Relaxed structures: I-42d ZnSnP2(110) on Cmc21 Sr2Nb2O7(010)

1 cell of ZnSnP2(110) on 2 of Sr2Nb2O7(010), with [1-1-1] along [10-1]; the film is strained by +1.2% and −0.5% in the plane and −0.3% along its normal. The learned potential PET-MAD placed the film on the substrate, for up to three pairs of terminations. DFT then relaxed up to 6 Å on each side of the interface, with the rest of the substrate held and the rest of the film rigid, and the same atoms of each slab alone.

The strained slab of I-42d ZnSnP2(110) alone (24 P, 12 Sn and 12 Zn atoms), relaxed in r2SCAN+rVV10:
48
Lattice="3.9609 5.7132 0 -3.9609 5.7132 0 0 0 35.84" pbc="T T F"
P 0.06 1.503 6.844
P -0.098 7.158 6.776
Sn 1.888 8.365 7.43
Zn -1.935 8.379 7.458
P 1.872 4.479 8.912
Zn 0.015 5.975 8.869
Sn 0.003 0.164 8.972
P -1.854 4.505 9.082
P 0.078 7.323 10.868
Zn -1.978 3.038 10.994
Sn 1.966 3.044 10.989
P -0.094 1.598 11.063
P -2.075 4.477 12.872
Zn -0.005 0.195 12.96
P 2.064 4.478 13.048
Sn -0.005 5.906 12.961
P 0.083 1.622 14.857
Sn -1.985 3.049 14.943
Zn 1.976 3.05 14.945
P -0.094 7.333 15.033
P 1.886 4.477 16.84
Sn -0.005 0.193 16.929
Zn -0.005 5.909 16.928
P -1.897 4.478 17.016
P 0.083 7.335 18.825
Zn -1.985 3.05 18.913
Sn 1.976 3.049 18.911
P -0.094 1.62 19
P -2.075 4.477 20.808
Zn -0.005 0.195 20.896
Sn -0.005 5.906 20.896
P 2.064 4.478 20.983
P 0.083 1.622 22.793
Sn -1.985 3.049 22.879
Zn 1.976 3.05 22.88
P -0.094 7.333 22.968
P 1.888 4.46 24.77
Zn -0.001 5.897 24.846
Sn -0.013 0.191 24.854
P -1.905 4.464 24.971
P 0.117 7.358 26.751
P -0.112 1.633 26.924
Sn 1.985 3.022 26.861
Zn -1.981 3.119 26.98
Sn -0.087 5.528 28.423
Zn 0.049 11.258 28.405
P 2.033 4.366 28.994
P -2.069 4.315 29.058
